Relaxed structures: Ni2Al3 with Zn on 3 of 8 Ni sites and Sb on 6 of 12 Al sites

The cell and atoms relaxed within their starting symmetry. The learned potential PET-MAD chose the sites of any additives.

The crystal (Al6Ni5Sb6Zn3), relaxed in r2SCAN:
20
Lattice="6.8319 0.9872 0.4587 -0.3458 6.8182 0.7291 -2.7029 -2.9541 7.3437" pbc="T T T"
Al -0.018 0.114 0.125
Sb 3.811 4.345 1.127
Al 2.48 0.882 1.229
Sb -0.111 4.256 2.336
Ni 4.328 6.582 2.317
Ni 0.701 -0.247 2.506
Sb 5.162 1.995 2.784
Al 2.49 5.501 3.43
Sb 1.508 1.85 3.713
Ni 4.536 4.4 3.817
Al 5.394 -0.325 4.225
Al 1.166 -1.019 4.743
Zn 2.639 3.744 5.33
Zn 0.031 0.91 5.846
Sb -1.655 2.924 5.872
Ni -0.721 -1.613 6.203
Sb 3.493 0.363 6.243
Al 1.177 4.127 7.395
Ni 3.211 2.739 7.61
Zn -1.444 0.168 7.735
